Relaxed point defects in InAl11O17 (P63/mmc)

Each is one defect in a periodic cell, named by the atoms that it adds and removes. Nearby atoms may have rearranged, and its site needn't be the most stable one. Unless it was free, the lattice is the bulk crystal's, which may come from another functional.

Al in place of one O atom (Al67In6O101, charge +3), loosely relaxed in r2SCAN:
174
Lattice="8.3958 4.8473 0 0 9.6946 0 0 0 22.8552" pbc="T T T"
Al 5.53 6.413 0.548
Al 2.763 11.261 0.551
Al 8.343 11.276 0.569
O 4.225 10.396 1.15
O 2.713 3.267 1.167
O 1.425 5.574 1.158
O 4.062 5.556 1.158
O 7.043 5.553 1.186
O 8.335 8.044 1.232
O 5.565 8.113 1.174
O 1.246 10.394 1.179
O 6.859 10.428 1.155
O 8.341 13.02 1.226
O 2.751 8.022 1.267
O 5.542 12.873 1.271
Al 8.358 6.464 2.19
Al 1.331 4.007 2.404
Al 4.119 3.979 2.394
Al 2.722 6.412 2.416
Al 1.403 8.804 2.361
Al 4.14 8.853 2.405
Al 6.941 8.884 2.373
Al 5.539 11.269 2.427
Al 6.882 13.66 2.383
O 2.729 4.793 3.229
O 5.544 9.644 3.224
O 1.232 2.353 3.335
O 5.525 4.781 3.285
O 6.985 7.208 3.309
O 1.334 7.257 3.314
O 4.093 7.25 3.324
O 2.717 9.645 3.279
O 8.33 9.613 3.28
O 4.142 12.081 3.285
O 6.945 12.1 3.336
Al 5.453 6.395 3.944
Al 8.351 11.225 4.013
Al 2.743 11.272 3.99
Al 7.931 6.538 4.767
O 6.134 6.391 5.592
O 0.036 6.067 5.74
O 2.732 11.266 5.702
In 2.767 8.288 5.867
In 5.518 12.806 5.854
In 0.185 3.714 6.241
Al 2.829 1.644 7.414
Al 0.052 6.508 7.43
Al 5.74 6.481 7.368
O 4.278 7.298 8.007
O 1.415 2.513 8.08
O 4.266 2.463 8.074
O 0.068 4.827 8.098
O 5.659 4.85 8.053
O 1.484 7.32 8.062
O 7.115 7.354 8.074
O 2.855 9.689 8.082
O 7.025 12.163 8.072
O 0.063 0.039 8.178
O 2.841 4.864 8.186
O 5.675 9.722 8.191
Al 0.062 1.645 9.023
Al 4.262 4.074 8.992
Al 7.053 4.073 8.992
Al 2.883 6.493 8.963
Al 1.457 8.913 9.014
Al 4.266 8.903 8.977
Al 5.646 11.339 9.008
Al 1.48 4.067 9.096
Al 7.037 8.911 9.075
O 2.874 8.09 10.098
O 5.654 12.957 10.114
O 0.056 3.258 10.151
O 4.176 5.637 10.23
O 7.13 5.641 10.237
O 0.062 8.195 10.24
O 5.653 8.191 10.246
O 1.38 10.487 10.242
O 4.334 10.484 10.245
O 2.854 3.347 10.259
O 1.529 5.634 10.25
O 6.978 10.482 10.252
Al 0.056 6.493 10.861
Al 5.649 6.483 10.852
Al 2.859 11.331 10.859
Al 2.86 4.882 11.414
Al 0.052 9.718 11.406
Al 5.639 9.724 11.414
Al 0.049 3.254 11.999
Al 2.852 8.099 11.958
Al 5.645 12.951 11.967
O 0.048 1.538 12.501
O 1.534 4.113 12.504
O 4.168 4.114 12.498
O 2.852 6.394 12.497
O 1.371 8.952 12.487
O 4.326 8.957 12.497
O 6.957 8.957 12.502
O 5.641 11.242 12.498
O 7.128 13.802 12.492
O 5.643 6.482 12.647
O 0.045 6.484 12.653
O 2.843 11.33 12.653
Al 2.84 3.246 13.815
Al 1.436 5.675 13.816
Al 4.251 5.679 13.814
Al 7.035 5.674 13.81
Al 0.043 8.087 13.811
Al 5.638 8.092 13.812
Al 1.45 10.524 13.811
Al 4.232 10.526 13.817
Al 7.044 10.526 13.814
O 2.846 4.869 14.579
O 0.046 9.71 14.575
O 5.638 9.715 14.578
O 1.446 2.438 14.675
O 0.04 4.871 14.677
O 5.643 4.875 14.679
O 1.429 7.28 14.672
O 4.25 7.285 14.68
O 7.026 7.281 14.669
O 2.839 9.721 14.679
O 4.225 12.131 14.675
O 7.046 12.133 14.676
Al 0.033 3.244 15.419
Al 2.833 8.09 15.416
Al 5.63 12.939 15.416
In 5.612 6.451 17.069
O 2.796 8.075 17.127
O 8.395 8.058 17.129
In 2.785 11.285 17.077
In 8.384 11.327 17.079
O 5.614 12.916 17.127
Al 2.77 8.042 18.836
Al 8.365 8.049 18.837
Al 5.564 12.889 18.836
O 1.361 2.381 19.6
O 5.558 4.81 19.597
O 1.361 7.229 19.589
O 4.168 7.224 19.589
O 6.962 7.233 19.596
O 2.758 9.657 19.598
O 8.355 9.664 19.602
O 4.155 12.077 19.586
O 6.962 12.073 19.594
O 2.76 4.805 19.673
O 5.554 9.653 19.672
O 8.354 14.498 19.694
Al 2.761 3.185 20.438
Al 1.357 5.619 20.44
Al 4.163 5.617 20.435
Al 6.944 5.621 20.435
Al 5.556 8.032 20.436
Al 1.37 10.466 20.437
Al 4.152 10.467 20.436
Al 6.956 10.466 20.441
Al 8.358 12.868 20.436
O 5.561 6.415 21.618
O 2.75 11.262 21.618
O 8.353 11.282 21.629
O 4.062 4.036 21.768
O 1.439 4.052 21.753
O 2.761 6.317 21.756
O 8.35 6.317 21.778
O 1.271 8.88 21.779
O 4.242 8.88 21.762
O 6.86 8.9 21.756
O 5.543 11.167 21.756
O 7.03 13.728 21.778
Al 8.348 8.048 22.225
Al 2.762 8.025 22.266
Al 5.542 12.873 22.272
Al 2.744 4.804 22.849
Al 5.545 9.653 22.846
Al 8.343 14.474 22.822

Al in place of one O atom (Al67In6O101, charge -1, atomic moments summing to 0.7 μB), loosely relaxed in r2SCAN:
174
Lattice="8.3958 4.8473 0 0 9.6946 0 0 0 22.8552" pbc="T T T"
Al 2.796 1.625 0.555
Al 5.598 6.473 0.554
Al 8.395 11.313 0.551
O 1.316 0.767 1.119
O 2.799 3.335 1.123
O 1.479 5.613 1.122
O 4.117 5.62 1.128
O 7.078 5.614 1.118
O -0.001 8.176 1.121
O 5.595 8.182 1.122
O 4.277 10.467 1.128
O 6.915 10.46 1.122
O 5.599 3.241 1.248
O 2.795 8.088 1.249
O 8.395 8.082 1.234
Al 1.395 4.044 2.389
Al 4.203 4.046 2.395
Al 6.99 4.042 2.395
Al 2.799 6.477 2.396
Al 8.395 6.476 2.389
Al 1.404 8.889 2.396
Al 4.191 8.894 2.395
Al 7 8.892 2.389
Al 5.595 11.324 2.395
O 2.797 4.855 3.187
O 8.394 4.855 3.184
O 5.597 9.703 3.187
O 1.384 2.439 3.275
O 4.211 2.442 3.283
O -0.001 4.836 3.276
O 5.598 4.84 3.282
O 1.412 7.285 3.283
O 4.183 7.289 3.283
O 7.01 7.286 3.275
O 2.796 9.687 3.283
O 6.982 12.132 3.282
Al 2.797 1.626 3.999
Al 5.597 6.473 3.999
Al 8.395 11.313 3.999
O 2.791 1.63 5.714
In 0.006 3.235 5.711
In 5.604 3.239 5.71
O 5.597 6.477 5.714
In 2.804 8.087 5.709
O 8.39 11.308 5.714
Al 2.798 1.626 7.429
Al -0.001 6.466 7.429
Al 5.598 6.473 7.429
O 4.212 2.442 8.146
O 5.599 4.841 8.147
O 1.412 7.285 8.147
O 4.184 7.289 8.147
O 2.797 9.688 8.147
O 6.984 12.132 8.148
O -0.001 0.007 8.245
O 1.385 2.439 8.155
O 0 4.836 8.153
O 2.797 4.855 8.241
O 7.01 7.286 8.154
O 5.598 9.702 8.241
Al 0 1.629 9.039
Al 1.395 4.044 9.039
Al 4.203 4.047 9.033
Al 6.99 4.042 9.033
Al 2.799 6.477 9.032
Al 1.405 8.889 9.032
Al 4.192 8.894 9.033
Al 7 8.891 9.039
Al 5.596 11.324 9.033
O 0 3.234 10.196
O 5.601 3.241 10.181
O 2.795 8.089 10.181
O 1.316 0.767 10.311
O 2.8 3.336 10.305
O 1.48 5.613 10.306
O 4.117 5.62 10.3
O 7.079 5.614 10.311
O 0 8.176 10.309
O 5.595 8.183 10.306
O 4.278 10.467 10.3
O 6.916 10.459 10.306
Al 2.798 1.626 10.872
Al 0 6.465 10.877
Al 5.598 6.473 10.873
Al 0.001 0.005 11.439
Al 2.799 4.858 11.441
Al 5.596 9.704 11.442
Al 0 3.236 12.034
Al 5.599 3.239 12.016
Al 2.797 8.087 12.015
O 4.122 4.108 12.533
O 2.8 6.375 12.538
O 4.273 8.957 12.536
O 5.597 11.222 12.537
O 1.486 4.091 12.553
O 8.395 6.364 12.569
O 1.306 8.939 12.555
O 6.909 8.937 12.555
O 7.091 13.785 12.554
O 2.778 1.626 12.679
O 0 6.458 12.686
O 5.618 6.474 12.68
Al 1.411 0.832 13.849
Al 4.208 5.665 13.839
Al 6.988 5.681 13.847
Al 4.189 10.51 13.838
Al 8.394 12.913 13.824
Al 2.784 3.233 13.857
Al 1.385 5.653 13.872
Al 5.616 8.079 13.864
Al 7.009 10.502 13.873
O 0.001 0.002 14.644
O 2.805 4.857 14.613
O 5.591 9.704 14.615
O 1.385 2.436 14.724
O 4.19 2.429 14.656
O -0.001 4.84 14.716
O 5.603 4.855 14.691
O 1.395 7.279 14.696
O 4.207 7.277 14.659
O 7.013 7.282 14.731
O 2.796 9.702 14.696
O 6.998 12.127 14.696
Al 5.568 3.226 15.448
Al 2.828 8.072 15.446
Al 0.004 3.263 15.621
Al 0.013 0.114 17.073
In 2.478 1.703 17.143
In 5.938 6.427 17.143
In 0.043 6.885 17.144
O 2.814 7.977 17.142
O 5.529 12.863 17.142
Al 0.003 3.264 18.663
Al 5.568 3.226 18.837
Al 2.827 8.072 18.838
O 7.012 7.281 19.549
O 1.385 2.435 19.555
O 4.19 2.43 19.627
O 5.602 4.856 19.589
O 1.394 7.279 19.586
O 4.206 7.278 19.624
O 2.795 9.703 19.584
O 8.394 9.687 19.569
O 6.998 12.126 19.585
O 0.001 0.001 19.651
O 2.804 4.857 19.671
O 5.59 9.703 19.668
Al 1.408 0.83 20.431
Al 2.782 3.233 20.426
Al 1.384 5.654 20.412
Al 4.207 5.665 20.444
Al 6.99 5.679 20.434
Al 5.616 8.079 20.419
Al 4.188 10.51 20.445
Al 7.008 10.502 20.41
Al 8.393 12.916 20.458
O 2.777 1.626 21.604
O 5.618 6.474 21.602
O 8.394 11.306 21.597
O 1.486 4.09 21.73
O 4.121 4.108 21.75
O 2.799 6.375 21.746
O 8.394 6.366 21.718
O 1.307 8.937 21.732
O 6.909 8.937 21.729
O 4.272 8.957 21.748
O 5.596 11.221 21.746
O 7.088 13.784 21.733
Al -0.001 3.237 22.25
Al 5.597 3.238 22.269
Al 2.798 8.087 22.27
Al 0 0.005 22.844
Al 2.799 4.858 22.842
Al 5.596 9.704 22.841

Al in place of one O atom (Al67In6O101, charge -3), loosely relaxed in r2SCAN:
174
Lattice="8.3958 4.8473 0 0 9.6946 0 0 0 22.8552" pbc="T T T"
Al 2.81 4.869 0.073
Al 0.034 9.69 0.09
Al 5.616 9.738 0.097
Al 0.018 6.482 0.633
Al 2.821 1.629 0.652
Al 5.609 6.475 0.678
O 2.818 3.341 1.226
O 1.497 5.633 1.225
O 4.123 5.62 1.236
O 7.099 5.619 1.239
O 0.018 8.186 1.232
O 5.616 8.192 1.242
O 1.356 10.452 1.25
O 4.301 10.473 1.239
O 6.932 10.498 1.248
O 0.018 3.246 1.327
O 5.614 3.254 1.333
O 2.824 8.092 1.338
Al 0.02 1.636 2.46
Al 1.41 4.051 2.453
Al 4.214 4.054 2.465
Al 7.013 4.058 2.471
Al 2.814 6.48 2.469
Al 1.428 8.905 2.477
Al 4.22 8.9 2.475
Al 7.022 8.9 2.464
Al 5.623 11.334 2.477
O 0.02 0.017 3.283
O 1.401 2.45 3.342
O 0.021 4.843 3.343
O 5.612 4.844 3.347
O 2.809 4.86 3.277
O 5.622 9.712 3.286
O 4.237 2.452 3.35
O 1.439 7.3 3.353
O 4.199 7.294 3.351
O 7.037 7.297 3.35
O 2.826 9.686 3.364
O 6.996 12.155 3.362
Al 2.817 1.635 4.025
Al 0.02 6.478 4.025
Al 5.621 6.48 4.027
O 2.799 1.659 5.714
In 0.065 3.26 5.716
In 5.619 3.269 5.714
O 0.026 6.463 5.714
O 5.604 6.469 5.714
In 2.831 8.079 5.714
Al 2.819 1.636 7.402
Al 0.022 6.479 7.403
Al 5.622 6.481 7.401
O 0.023 0.018 8.143
O 1.403 2.451 8.084
O 4.239 2.453 8.076
O 0.023 4.844 8.083
O 5.614 4.845 8.08
O 2.812 4.861 8.149
O 1.441 7.301 8.073
O 4.201 7.295 8.076
O 7.039 7.298 8.076
O 2.829 9.686 8.063
O 5.624 9.713 8.14
O 6.998 12.156 8.064
Al 1.43 8.906 8.95
Al 5.625 11.334 8.949
Al 0.022 1.637 8.967
Al 1.413 4.052 8.974
Al 4.216 4.055 8.962
Al 7.015 4.059 8.956
Al 2.816 6.481 8.958
Al 4.223 8.901 8.952
Al 7.024 8.901 8.963
O 0.021 3.247 10.099
O 5.616 3.255 10.093
O 2.826 8.093 10.089
O 2.82 3.342 10.201
O 1.499 5.634 10.202
O 4.125 5.621 10.191
O 7.101 5.62 10.188
O 0.021 8.187 10.195
O 5.618 8.193 10.185
O 1.358 10.453 10.177
O 4.304 10.474 10.188
O 6.934 10.499 10.179
Al 5.611 6.475 10.749
Al 2.823 1.63 10.775
Al 0.021 6.483 10.793
Al 0.037 9.691 11.337
Al 5.619 9.738 11.33
Al 2.812 4.87 11.354
Al 5.617 3.259 11.93
Al 2.829 8.09 11.923
Al 0.017 3.241 11.967
O 0.089 1.505 12.353
O 1.509 4.119 12.408
O 4.128 4.1 12.428
O 7.093 4.124 12.419
O 2.813 6.386 12.436
O 1.355 8.942 12.417
O 4.32 8.938 12.407
O 6.945 9.02 12.351
O 5.627 11.246 12.421
O 5.552 6.446 12.517
O 0.031 6.528 12.576
O 2.877 11.307 12.551
Al 2.864 3.249 13.735
Al 7.007 5.642 13.71
Al 5.591 8.085 13.658
Al 1.447 10.52 13.701
Al 7.04 10.546 13.723
Al 1.429 5.696 13.776
Al 4.237 5.686 13.759
Al 0.043 8.072 13.804
Al 4.213 10.545 13.78
O 7.087 7.335 14.229
O 1.438 2.46 14.449
O 5.634 9.696 14.444
O 0.037 0.024 14.458
O 0.029 4.87 14.513
O 2.834 4.867 14.49
O 4.258 2.461 14.582
O 5.628 4.857 14.584
O 1.452 7.298 14.614
O 4.226 7.311 14.579
O 2.825 9.699 14.564
O 7.014 12.142 14.59
Al 0 3.231 15.254
Al 2.828 8.115 15.425
Al 5.641 12.924 15.439
In 2.078 1.664 17.141
O 5.689 3.463 17.141
In 4.905 5.978 17.141
Al 7.569 6.895 17.136
O 2.836 8.21 17.141
In 6.22 9.493 17.141
Al 5.639 12.923 18.842
Al 2.826 8.114 18.856
Al 8.394 8.077 19.028
O 4.256 2.461 19.701
O 5.626 4.855 19.698
O 1.451 7.298 19.668
O 4.224 7.31 19.704
O 2.822 9.697 19.719
O 7.012 12.142 19.693
O 0.035 0.023 19.825
O 1.436 2.46 19.834
O 0.027 4.869 19.769
O 2.832 4.866 19.792
O 5.632 9.696 19.838
O 7.085 7.334 20.053
Al 2.862 3.248 20.547
Al 1.427 5.695 20.506
Al 4.235 5.685 20.523
Al 0.041 8.071 20.478
Al 4.211 10.544 20.502
Al 7.005 5.641 20.572
Al 5.589 8.084 20.624
Al 1.445 10.519 20.581
Al 7.038 10.545 20.559
O 0.029 6.527 21.706
O 2.875 11.306 21.731
O 2.811 6.385 21.846
O 5.55 6.445 21.765
O 0.086 1.504 21.93
O 1.507 4.118 21.874
O 4.126 4.099 21.854
O 7.091 4.124 21.864
O 1.353 8.941 21.866
O 4.319 8.937 21.875
O 6.943 9.02 21.931
O 5.625 11.245 21.861
Al 0.015 3.24 22.314
Al 5.615 3.258 22.352
Al 2.827 8.089 22.358

Al in place of one O atom (Al67In6O101, charge +2, atomic moments summing to 0.4 μB), loosely relaxed in r2SCAN:
174
Lattice="8.3958 4.8473 0 0 9.6946 0 0 0 22.8552" pbc="T T T"
Al -0.001 6.458 0.54
Al 2.796 1.617 0.552
Al 5.598 6.465 0.552
O 1.315 0.759 1.079
O 2.794 3.328 1.075
O 1.48 5.606 1.071
O 4.115 5.609 1.075
O 7.08 5.607 1.078
O 0 8.168 1.077
O 5.6 8.177 1.075
O 4.28 10.456 1.074
O 6.914 10.454 1.071
O 5.597 3.232 1.23
O 2.798 8.08 1.23
O 8.395 8.077 1.221
Al 1.393 4.036 2.386
Al 4.203 4.039 2.389
Al 6.988 4.035 2.394
Al 2.798 6.471 2.389
Al 8.395 6.471 2.393
Al 1.406 8.881 2.395
Al 4.191 8.886 2.388
Al 7.001 8.883 2.387
Al 5.596 11.319 2.389
O 2.797 4.849 3.155
O 8.395 4.846 3.158
O 5.597 9.696 3.155
O 1.39 2.43 3.254
O 4.206 2.431 3.253
O -0.001 4.837 3.251
O 5.596 4.84 3.256
O 1.408 7.275 3.257
O 4.189 7.278 3.252
O 7.004 7.277 3.254
O 2.799 9.687 3.256
O 6.986 12.122 3.257
Al 2.799 1.619 4
Al -0.001 6.462 3.999
Al 5.595 6.467 4
O 2.807 1.629 5.717
In 0.005 3.254 5.72
O 5.58 6.48 5.717
In 2.82 8.077 5.721
O 8.39 11.3 5.717
In 5.596 12.92 5.721
Al 2.801 1.627 7.433
Al -0.001 6.468 7.435
Al 5.593 6.474 7.434
O 1.392 2.437 8.18
O 4.208 2.441 8.181
O -0.001 4.842 8.179
O 5.596 4.849 8.179
O 1.406 7.285 8.177
O 4.186 7.289 8.181
O 7.002 7.284 8.18
O 2.799 9.696 8.179
O 6.988 12.132 8.178
O 2.796 4.859 8.27
O 8.395 4.855 8.283
O 5.597 9.706 8.269
Al -0.001 1.635 9.041
Al 1.395 4.046 9.045
Al 4.201 4.05 9.045
Al 6.986 4.043 9.042
Al 2.796 6.479 9.045
Al 1.408 8.89 9.041
Al 4.193 8.897 9.046
Al 6.999 8.893 9.045
Al 5.598 11.326 9.046
O -0.001 3.234 10.215
O 5.604 3.247 10.215
O 2.791 8.094 10.214
O 2.798 3.343 10.349
O 4.11 5.621 10.346
O 5.596 8.191 10.349
O 4.285 10.468 10.347
O 1.318 0.77 10.359
O 1.479 5.613 10.351
O 7.077 5.617 10.359
O -0.001 8.178 10.363
O 6.915 10.46 10.351
Al 2.805 1.633 10.867
Al 5.589 6.48 10.867
Al 8.395 11.31 10.885
Al 0 0.007 11.436
Al 2.796 4.861 11.456
Al 5.6 9.708 11.457
Al -0.001 3.244 12.019
Al 5.6 3.244 12.021
Al 2.795 8.091 12.02
O 0 1.515 12.623
O 1.475 4.096 12.613
O 4.121 4.103 12.596
O 7.101 4.106 12.628
O 2.795 6.384 12.601
O 6.919 8.943 12.613
O 1.294 8.952 12.627
O 4.274 8.95 12.597
O 5.599 11.231 12.602
O 2.796 1.636 12.706
O 5.599 6.485 12.705
O 8.394 11.307 12.729
Al 1.444 0.839 13.788
Al 6.954 5.688 13.788
Al 8.394 12.899 13.823
Al 2.806 3.249 13.863
Al 1.398 5.665 13.883
Al 4.195 5.669 13.855
Al 5.59 8.096 13.864
Al 4.2 10.515 13.857
Al 6.996 10.514 13.887
O 1.408 2.415 14.744
O 2.803 4.859 14.674
O 5.611 4.874 14.725
O 1.378 7.287 14.748
O 6.987 7.262 14.747
O 2.785 9.718 14.727
O 5.592 9.706 14.675
O 0.001 0.045 14.764
O 4.166 2.416 14.752
O 0 4.893 14.811
O 4.23 7.262 14.753
O 7.014 12.137 14.75
Al 0.001 3.246 15.411
Al 5.571 3.237 15.425
Al 2.822 8.08 15.422
Al 0.027 0.43 16.582
O 5.622 3.334 17.142
O 2.71 8.119 17.141
In 5.535 6.206 17.288
In 0.047 7.232 17.287
In 2.889 11.163 17.297
Al 0.002 3.198 18.84
Al 5.582 3.226 18.853
Al 2.819 8.072 18.854
O 1.429 2.397 19.498
O 0.001 4.86 19.451
O 5.596 4.87 19.536
O 4.233 7.241 19.512
O 6.969 7.243 19.495
O 1.366 7.258 19.505
O 2.803 9.716 19.532
O 4.164 12.088 19.511
O 7.028 12.107 19.506
O 2.808 4.842 19.616
O 0 9.682 19.629
O 5.588 9.69 19.614
Al 2.799 3.229 20.43
Al 1.394 5.639 20.399
Al 5.598 8.075 20.425
Al 1.404 10.495 20.446
Al 7.002 10.488 20.396
Al 4.195 5.653 20.452
Al 6.994 5.651 20.451
Al 4.201 10.497 20.453
Al 8.394 12.915 20.473
O 0 6.441 21.542
O 2.79 1.619 21.561
O 5.606 6.467 21.562
O 0.001 1.52 21.676
O 1.473 4.082 21.665
O 4.12 4.082 21.685
O 2.8 6.372 21.677
O 1.317 8.92 21.688
O 4.276 8.93 21.685
O 6.922 8.929 21.664
O 5.594 11.219 21.676
O 7.078 13.769 21.689
Al 0 3.23 22.275
Al 2.802 8.073 22.286
Al 5.594 12.921 22.285
Al 2.795 4.847 22.831
Al 0 9.692 22.845
Al 5.601 9.694 22.83

Al in place of one O atom (Al67In6O101, charge -2, atomic moments summing to 0.4 μB), relaxed in r2SCAN:
174
Lattice="8.3958 4.8473 0 0 9.6946 0 0 0 22.8552" pbc="T T T"
Al 8.395 4.852 -0.001
Al 2.798 1.625 0.563
Al 0.001 6.466 0.558
Al 5.6 6.472 0.557
O 1.318 0.768 1.142
O 2.802 3.334 1.145
O 1.48 5.615 1.144
O 4.121 5.623 1.149
O 7.077 5.614 1.14
O 0 8.175 1.143
O 5.597 8.179 1.143
O 4.278 10.467 1.15
O 6.919 10.459 1.143
O 0.002 3.236 1.248
O 5.601 3.24 1.262
O 2.797 8.089 1.264
Al 0.001 1.629 2.398
Al 1.397 4.044 2.396
Al 4.204 4.047 2.403
Al 6.993 4.043 2.403
Al 2.8 6.477 2.404
Al 1.405 8.891 2.404
Al 4.194 8.894 2.403
Al 7.002 8.891 2.396
Al 5.598 11.323 2.403
O 0 0.008 3.2
O 2.799 4.855 3.203
O 5.6 9.701 3.202
O 1.385 2.44 3.288
O 4.216 2.442 3.296
O 0.002 4.833 3.289
O 5.6 4.837 3.296
O 1.416 7.287 3.297
O 4.183 7.291 3.296
O 7.014 7.287 3.289
O 2.799 9.686 3.296
O 6.983 12.133 3.294
Al 2.799 1.626 4.003
Al 0.001 6.466 4.002
Al 5.599 6.473 4.002
O 2.794 1.629 5.714
In 0.011 3.243 5.711
In 5.607 3.242 5.712
O 5.597 6.474 5.714
In 2.812 8.093 5.711
O 8.391 11.303 5.714
Al 2.8 1.626 7.426
Al 0.002 6.466 7.426
Al 5.6 6.472 7.426
O 1.386 2.44 8.141
O 4.216 2.442 8.133
O 0.002 4.833 8.14
O 5.6 4.837 8.133
O 1.416 7.287 8.132
O 4.184 7.29 8.133
O 7.014 7.286 8.14
O 2.799 9.686 8.133
O 6.984 12.133 8.135
O 0.001 0.007 8.228
O 2.8 4.855 8.225
O 5.601 9.701 8.226
Al 0.002 1.629 9.03
Al 1.398 4.044 9.032
Al 4.205 4.047 9.025
Al 6.993 4.042 9.026
Al 2.801 6.476 9.024
Al 1.406 8.89 9.024
Al 4.195 8.894 9.025
Al 7.003 8.89 9.032
Al 5.599 11.322 9.025
O 0.002 3.234 10.181
O 5.602 3.24 10.167
O 2.797 8.089 10.165
O 1.319 0.767 10.288
O 2.803 3.334 10.283
O 1.481 5.615 10.284
O 4.121 5.622 10.279
O 7.077 5.613 10.289
O 0.001 8.174 10.287
O 5.597 8.179 10.285
O 4.279 10.467 10.278
O 6.919 10.458 10.285
Al 2.799 1.625 10.864
Al 0.001 6.465 10.87
Al 5.6 6.472 10.87
Al 0 0.004 11.428
Al 2.802 4.859 11.43
Al 5.598 9.701 11.431
Al 0.002 3.235 12.032
Al 5.599 3.238 12.012
Al 2.799 8.089 12.009
O 1.49 4.093 12.521
O 4.123 4.111 12.507
O 2.8 6.377 12.511
O 8.392 6.362 12.534
O 1.306 8.939 12.526
O 6.909 8.936 12.527
O 4.278 8.954 12.51
O 5.601 11.219 12.51
O 7.09 13.785 12.529
O 2.778 1.624 12.659
O 0 6.461 12.669
O 5.619 6.474 12.669
Al 1.411 0.829 13.841
Al 2.78 3.234 13.849
Al 4.211 5.667 13.836
Al 6.992 5.683 13.845
Al 4.186 10.51 13.834
Al 8.393 12.913 13.822
Al 1.386 5.656 13.864
Al 5.62 8.078 13.864
Al 7.01 10.5 13.861
O 0.003 0.001 14.612
O 4.197 2.437 14.623
O 2.806 4.859 14.587
O 4.2 7.284 14.642
O 5.591 9.706 14.595
O 1.364 2.443 14.676
O 0 4.826 14.677
O 5.602 4.846 14.668
O 1.401 7.282 14.669
O 7.031 7.291 14.706
O 2.797 9.689 14.657
O 6.986 12.127 14.667
Al 5.565 3.228 15.462
Al 2.818 8.078 15.454
Al 0.019 3.287 15.667
In 2.258 1.907 17.14
In 6.095 6.511 17.14
O 2.852 7.958 17.142
Al 0.058 9.69 17.099
In 8.262 11.645 17.141
O 5.46 12.716 17.142
Al 0.02 3.291 18.618
Al 5.563 3.228 18.823
Al 2.817 8.079 18.829
O 1.363 2.443 19.605
O 0 4.827 19.608
O 5.602 4.848 19.612
O 1.4 7.282 19.613
O 4.199 7.284 19.641
O 7.031 7.292 19.574
O 2.797 9.691 19.624
O 6.985 12.128 19.614
O 0.002 0.001 19.679
O 4.196 2.437 19.661
O 2.806 4.86 19.697
O 5.591 9.707 19.688
Al 1.409 0.829 20.441
Al 2.778 3.234 20.434
Al 1.385 5.658 20.42
Al 4.211 5.667 20.446
Al 6.993 5.684 20.436
Al 5.62 8.078 20.417
Al 4.185 10.511 20.449
Al 7.009 10.502 20.423
Al 8.392 12.915 20.46
O 2.777 1.625 21.624
O 0 6.462 21.614
O 5.619 6.475 21.613
O 1.489 4.093 21.763
O 4.123 4.111 21.776
O 2.799 6.378 21.772
O 8.391 6.364 21.752
O 1.307 8.939 21.761
O 6.908 8.936 21.756
O 4.277 8.955 21.773
O 5.6 11.219 21.773
O 7.088 13.784 21.757
Al 0.001 3.236 22.252
Al 5.597 3.238 22.272
Al 2.799 8.089 22.274
Al 2.801 4.859 22.853
Al 5.597 9.702 22.851
